Relaxed structures: Amm2 BaTiO3(100) on Fd-3m CoAl2O4(100)

2 cells of BaTiO3(100) on 1 of CoAl2O4(100), with [001] along [011]; the film is strained by +0.7% and +0.4% in the plane and −0.1% along its normal. The learned potential PET-MAD placed the film on the substrate, for up to three pairs of terminations. DFT then relaxed up to 6 Å on each side of the interface, with the rest of the substrate held and the rest of the film rigid, and the same atoms of each slab alone.

The interface (18 Al, 10 Ba, 9 Co, 66 O and 10 Ti atoms), relaxed in r2SCAN+rVV10:
113
Lattice="5.7049 0 0 0 5.7049 0 0 0 51.84" pbc="T T F"
O 1.215 5.287 6.801
O 4.208 3.502 7.291
Al 5.591 4.462 7.38
Co 2.369 5.655 8.19
Al 4.192 2.875 9.013
O 5.655 1.711 9.1
O 2.759 1.579 9.222
O 0.076 4.184 9.154
Al 1.321 2.836 9.441
O 2.737 4.114 9.378
Co 5.692 0.146 10.221
O 4.084 2.843 11.083
Al 2.868 1.418 11.243
O 1.577 2.819 11.228
Al 2.855 4.276 11.243
O 4.117 0.002 11.341
O 1.582 0.011 11.351
Co 5.626 2.852 12.259
O 2.852 1.263 13.14
O 2.852 4.442 13.14
Al 1.426 0 13.255
Al 4.279 0 13.255
O 0 1.263 13.371
O 0 4.442 13.371
Co 2.852 2.852 14.264
O 1.263 0 15.157
O 4.442 0 15.157
Al 0 1.426 15.272
Al 0 4.279 15.272
O 1.263 2.852 15.388
O 4.442 2.852 15.388
Co 2.852 0 16.281
O 0 1.59 17.174
O 0 4.115 17.174
Al 1.426 2.852 17.289
Al 4.279 2.852 17.289
O 2.852 1.59 17.405
O 2.852 4.115 17.405
Co 0 0 18.298
O 1.59 2.852 19.191
O 4.115 2.852 19.191
Al 2.852 1.426 19.306
Al 2.852 4.279 19.306
O 1.59 0 19.422
O 4.115 0 19.422
Co 0.002 2.776 20.31
O 2.851 1.269 21.23
O 2.848 4.431 21.221
Al 1.426 0.011 21.313
Al 4.271 0.003 21.32
O 5.701 4.432 21.342
O 5.692 1.224 21.478
Co 2.832 2.848 22.427
Al 0.03 4.158 23.129
O 4.448 5.601 23.22
O 1.258 5.614 23.266
O 1.183 2.805 23.363
Al 0.038 1.362 23.499
O 4.468 2.869 23.568
Co 2.863 5.29 24.276
O 5.372 1.318 25.282
O 2.968 3.873 25.422
Al 4.221 2.652 25.45
O 4.12 2.507 27.198
O 1.268 5.384 27.22
Ti 5.494 0.878 27.281
O 1.267 2.584 27.336
Ti 2.44 3.904 27.333
O 4.181 5.408 27.34
Ba 2.643 1.079 29.191
O 5.559 1.073 29.233
O 2.685 3.946 29.245
Ba 5.426 3.871 29.219
Ti 5.375 1.06 31.216
O 1.287 2.534 31.222
O 4.137 2.457 31.21
Ti 2.509 3.927 31.232
O 1.281 5.319 31.217
O 4.137 5.383 31.221
Ba 2.597 1.074 33.192
O 5.547 1.071 33.193
O 2.694 3.924 33.193
Ba 5.449 3.926 33.192
Ti 5.361 1.079 35.176
O 4.134 2.447 35.177
O 1.299 2.524 35.177
Ti 2.508 3.931 35.176
O 1.282 5.299 35.177
O 4.151 5.376 35.177
Ba 2.597 1.074 37.161
O 5.547 1.071 37.162
O 2.694 3.924 37.162
Ba 5.449 3.926 37.161
Ti 5.361 1.079 39.145
O 4.134 2.447 39.147
O 1.299 2.524 39.146
Ti 2.508 3.931 39.145
O 1.282 5.299 39.147
O 4.151 5.376 39.146
Ba 2.599 1.072 41.104
O 5.547 1.071 41.111
O 2.694 3.924 41.111
Ba 5.452 3.925 41.104
Ti 5.404 1.07 43.147
O 1.263 2.519 43.134
O 4.113 2.472 43.134
Ti 2.551 3.922 43.147
O 1.261 5.325 43.134
O 4.116 5.372 43.134
Ba 2.593 1.072 44.983
O 5.549 1.07 45.033
O 2.697 3.922 45.033
Ba 5.445 3.924 44.983

The strained slab of Amm2 BaTiO3(100) alone (10 Ba, 30 O and 10 Ti atoms), relaxed in r2SCAN+rVV10:
50
Lattice="5.7049 0 0 0 5.7049 0 0 0 32" pbc="T T F"
O 4.198 2.475 7.116
O 1.346 2.567 7.116
O 1.346 5.328 7.116
O 4.198 5.419 7.116
Ti 5.363 1.095 7.229
Ti 2.51 3.947 7.229
Ba 2.605 1.095 9.01
Ba 5.458 3.948 9.01
O 5.544 1.095 9.096
O 2.691 3.947 9.096
Ti 5.353 1.095 11.095
O 4.135 2.485 11.08
O 1.283 2.557 11.08
Ti 2.501 3.948 11.095
O 1.282 5.337 11.08
O 4.135 5.409 11.08
Ba 2.59 1.097 13.053
O 5.539 1.094 13.053
O 2.687 3.947 13.053
Ba 5.442 3.949 13.053
Ti 5.353 1.102 15.037
O 1.291 2.547 15.037
O 4.127 2.47 15.038
Ti 2.501 3.954 15.037
O 1.274 5.322 15.038
O 4.144 5.399 15.037
Ba 2.59 1.097 17.022
O 5.539 1.094 17.022
O 2.687 3.947 17.022
Ba 5.442 3.949 17.022
Ti 5.353 1.102 19.006
O 1.291 2.547 19.006
O 4.127 2.47 19.007
Ti 2.501 3.954 19.006
O 1.274 5.322 19.007
O 4.144 5.399 19.006
Ba 2.592 1.095 20.965
O 5.539 1.095 20.971
O 2.687 3.947 20.971
Ba 5.444 3.948 20.965
Ti 5.396 1.093 23.007
O 1.256 2.542 22.994
O 4.106 2.495 22.994
Ti 2.544 3.946 23.007
O 1.254 5.348 22.994
O 4.108 5.395 22.994
Ba 2.585 1.095 24.843
Ba 5.438 3.947 24.843
O 5.542 1.093 24.893
O 2.689 3.946 24.893

The interface (18 Al, 10 Ba, 9 Co, 66 O and 10 Ti atoms), relaxed in r2SCAN+rVV10:
113
Lattice="5.7049 0 0 0 5.7049 0 0 0 51.84" pbc="T T F"
O 1.255 5.503 6.814
O 4.094 4.053 7.333
Al 5.629 4.783 7.481
Co 2.711 5.496 7.973
O 5.605 1.723 8.989
Al 4.186 2.963 9.027
O 2.789 1.593 9.142
O 0.092 4.169 9.156
Al 1.334 2.791 9.379
O 2.704 4.104 9.392
Co 5.703 0.186 10.198
O 4.093 2.849 11.048
Al 2.878 1.41 11.187
O 1.567 2.779 11.187
Al 2.834 4.267 11.225
O 1.576 0.01 11.32
O 4.118 0 11.307
Co 5.631 2.852 12.23
O 2.852 1.263 13.107
O 2.852 4.442 13.107
Al 1.426 0 13.223
Al 4.279 0 13.223
O 0 1.263 13.339
O 0 4.442 13.339
Co 2.852 2.852 14.232
O 1.263 0 15.124
O 4.442 0 15.124
Al 0 1.426 15.24
Al 0 4.279 15.24
O 1.263 2.852 15.355
O 4.442 2.852 15.355
Co 2.852 0 16.248
O 0 1.59 17.141
O 0 4.115 17.141
Al 1.426 2.852 17.257
Al 4.279 2.852 17.257
O 2.852 1.59 17.372
O 2.852 4.115 17.372
Co 0 0 18.265
O 1.59 2.852 19.158
O 4.115 2.852 19.158
Al 2.852 1.426 19.274
Al 2.852 4.279 19.274
O 1.59 0 19.39
O 4.115 0 19.39
Co 0.002 2.776 20.278
O 2.851 1.268 21.196
O 2.848 4.432 21.189
Al 1.424 0.01 21.28
Al 4.271 0.005 21.288
O 5.696 4.432 21.31
O 5.691 1.224 21.445
Co 2.833 2.847 22.39
Al 0.025 4.157 23.099
O 1.255 5.614 23.229
O 4.452 5.604 23.194
O 1.183 2.81 23.323
Al 0.045 1.365 23.473
O 4.463 2.858 23.538
Co 2.859 5.254 24.216
O 5.415 1.344 25.264
Al 4.208 2.63 25.423
O 2.974 3.873 25.398
O 4.3 2.669 27.178
O 1.415 5.517 27.212
Ti 0.209 1.29 27.263
O 1.397 2.592 27.313
Ti 2.874 4.329 27.329
O 4.191 5.511 27.339
O 0.016 1.227 29.215
Ba 2.921 1.349 29.204
Ba 0.004 4.137 29.177
O 2.84 4.081 29.24
Ti 0.027 1.404 31.203
O 1.407 2.642 31.212
O 4.334 2.64 31.199
Ti 2.863 4.268 31.221
O 1.471 5.498 31.203
O 4.257 5.49 31.206
O 0.015 1.231 33.18
Ba 2.865 1.329 33.18
O 2.867 4.084 33.18
Ba 0.012 4.181 33.18
Ti 0.007 1.417 35.164
O 1.415 2.627 35.164
O 4.344 2.644 35.165
Ti 2.86 4.27 35.164
O 1.492 5.497 35.165
O 4.267 5.479 35.164
O 0.015 1.231 37.15
Ba 2.865 1.329 37.149
O 2.867 4.084 37.15
Ba 0.012 4.181 37.149
Ti 0.007 1.417 39.133
O 1.415 2.627 39.133
O 4.344 2.644 39.134
Ti 2.86 4.27 39.133
O 1.492 5.497 39.134
O 4.267 5.479 39.133
O 0.015 1.231 41.099
Ba 2.866 1.327 41.092
O 2.867 4.084 41.099
Ba 0.014 4.179 41.092
Ti 0.016 1.375 43.135
O 1.419 2.662 43.121
O 4.319 2.665 43.121
Ti 2.868 4.227 43.135
O 1.466 5.517 43.121
O 4.272 5.515 43.121
O 0.016 1.229 45.02
Ba 2.867 1.333 44.97
O 2.868 4.082 45.02
Ba 0.014 4.185 44.97

The interface (18 Al, 10 Ba, 9 Co, 66 O and 10 Ti atoms), relaxed in r2SCAN+rVV10:
113
Lattice="5.7049 0 0 0 5.7049 0 0 0 51.84" pbc="T T F"
O 1.255 5.503 6.678
O 4.094 4.053 7.197
Al 5.629 4.783 7.344
Co 2.711 5.496 7.836
O 5.605 1.723 8.852
Al 4.186 2.963 8.891
O 2.789 1.593 9.006
O 0.092 4.169 9.02
Al 1.334 2.791 9.242
O 2.704 4.104 9.256
Co 5.703 0.186 10.062
O 4.093 2.849 10.912
Al 2.878 1.41 11.051
O 1.567 2.779 11.05
Al 2.834 4.267 11.089
O 1.576 0.01 11.183
O 4.118 0 11.171
Co 5.631 2.852 12.093
O 2.852 1.263 12.971
O 2.852 4.442 12.971
Al 1.426 0 13.087
Al 4.279 0 13.087
O 0 1.263 13.202
O 0 4.442 13.202
Co 2.852 2.852 14.095
O 1.263 0 14.988
O 4.442 0 14.988
Al 0 1.426 15.104
Al 0 4.279 15.104
O 1.263 2.852 15.219
O 4.442 2.852 15.219
Co 2.852 0 16.112
O 0 1.59 17.005
O 0 4.115 17.005
Al 1.426 2.852 17.121
Al 4.279 2.852 17.121
O 2.852 1.59 17.236
O 2.852 4.115 17.236
Co 0 0 18.129
O 1.59 2.852 19.022
O 4.115 2.852 19.022
Al 2.852 1.426 19.138
Al 2.852 4.279 19.138
O 1.59 0 19.253
O 4.115 0 19.253
Co 0 2.853 20.107
Al 1.434 0 21.135
O 2.85 1.283 21.063
O 2.85 4.423 21.063
Al 4.247 0 21.159
O 5.671 1.255 21.201
O 5.672 4.45 21.201
Co 2.879 2.853 22.33
O 1.218 0.001 23.023
Al 0.033 1.457 23.027
Al 0.034 4.249 23.027
O 4.499 0.001 23.082
O 1.171 2.853 23.147
O 4.538 2.854 23.541
Co 2.786 0 24.205
O 2.856 1.442 25.342
Al 3.807 2.854 25.304
O 2.849 4.261 25.34
O 4.666 2.857 26.816
Ba 4.157 0.001 27.291
Ba 1.422 2.854 27.299
O 1.29 0.002 27.487
Ti 1.26 0.002 29.243
O 2.924 1.484 29.241
O 2.923 4.224 29.241
O 5.689 1.446 29.356
Ti 4.215 2.854 29.444
O 5.69 4.262 29.356
Ba 4.196 0.002 31.307
Ba 1.366 2.855 31.313
O 4.249 2.855 31.302
O 1.46 0.003 31.372
Ti 1.251 0.009 33.31
O 0.024 1.377 33.311
O 2.894 1.454 33.311
Ti 4.104 2.861 33.31
O 2.877 4.229 33.311
O 0.041 4.306 33.311
O 1.437 0.001 35.296
Ba 4.192 0.004 35.295
Ba 1.34 2.856 35.295
O 4.29 2.854 35.296
Ti 1.251 0.009 37.279
O 0.024 1.377 37.28
O 2.894 1.454 37.28
Ti 4.104 2.861 37.279
O 2.877 4.229 37.28
O 0.041 4.306 37.28
O 1.437 0.001 39.265
Ba 4.192 0.004 39.265
Ba 1.34 2.856 39.265
O 4.29 2.854 39.265
Ti 1.251 0.002 41.221
O 0.036 1.391 41.236
O 2.889 1.463 41.237
Ti 4.104 2.854 41.221
O 2.889 4.243 41.236
O 0.036 4.316 41.237
O 1.438 0.001 43.218
O 4.29 2.853 43.218
Ba 4.201 0.003 43.305
Ba 1.349 2.855 43.305
Ti 1.257 0.001 45.091
Ti 4.109 2.854 45.091
O 0.093 1.381 45.209
O 2.946 1.474 45.211
O 2.945 4.234 45.209
O 0.093 4.327 45.211

The strained slab of Amm2 BaTiO3(100) alone (10 Ba, 30 O and 10 Ti atoms), relaxed in r2SCAN+rVV10:
50
Lattice="5.7049 0 0 0 5.7049 0 0 0 32" pbc="T T F"
O 1.435 0.001 7.103
O 4.287 2.853 7.102
Ba 4.196 0.004 7.157
Ba 1.343 2.857 7.157
Ti 1.294 0.004 8.992
O 0.003 1.404 9.008
O 2.856 1.45 9.008
Ti 4.147 2.856 8.991
O 0.003 4.303 9.008
O 2.855 4.256 9.008
O 1.434 0.003 11.021
Ba 4.198 0.003 11.037
Ba 1.346 2.856 11.037
O 4.287 2.855 11.022
Ti 1.251 0.009 12.993
O 0.024 1.378 12.994
O 2.894 1.454 12.994
Ti 4.104 2.862 12.993
O 2.877 4.23 12.994
O 0.041 4.307 12.994
O 1.437 0.002 14.979
Ba 4.192 0.004 14.979
Ba 1.34 2.857 14.979
O 4.29 2.855 14.979
Ti 1.251 0.009 16.963
O 0.024 1.378 16.964
O 2.894 1.454 16.963
Ti 4.104 2.862 16.963
O 2.877 4.23 16.964
O 0.041 4.307 16.963
O 1.437 0.002 18.948
Ba 4.192 0.004 18.948
Ba 1.34 2.857 18.948
O 4.29 2.855 18.948
Ti 1.251 0.003 20.904
O 0.036 1.391 20.92
O 2.889 1.464 20.92
Ti 4.103 2.855 20.904
O 2.889 4.244 20.92
O 0.036 4.317 20.92
O 1.438 0.002 22.901
O 4.29 2.854 22.901
Ba 4.201 0.004 22.988
Ba 1.349 2.856 22.988
Ti 1.257 0.002 24.774
Ti 4.109 2.855 24.774
O 0.093 1.382 24.893
O 2.945 1.475 24.894
O 2.945 4.234 24.893
O 0.093 4.328 24.894
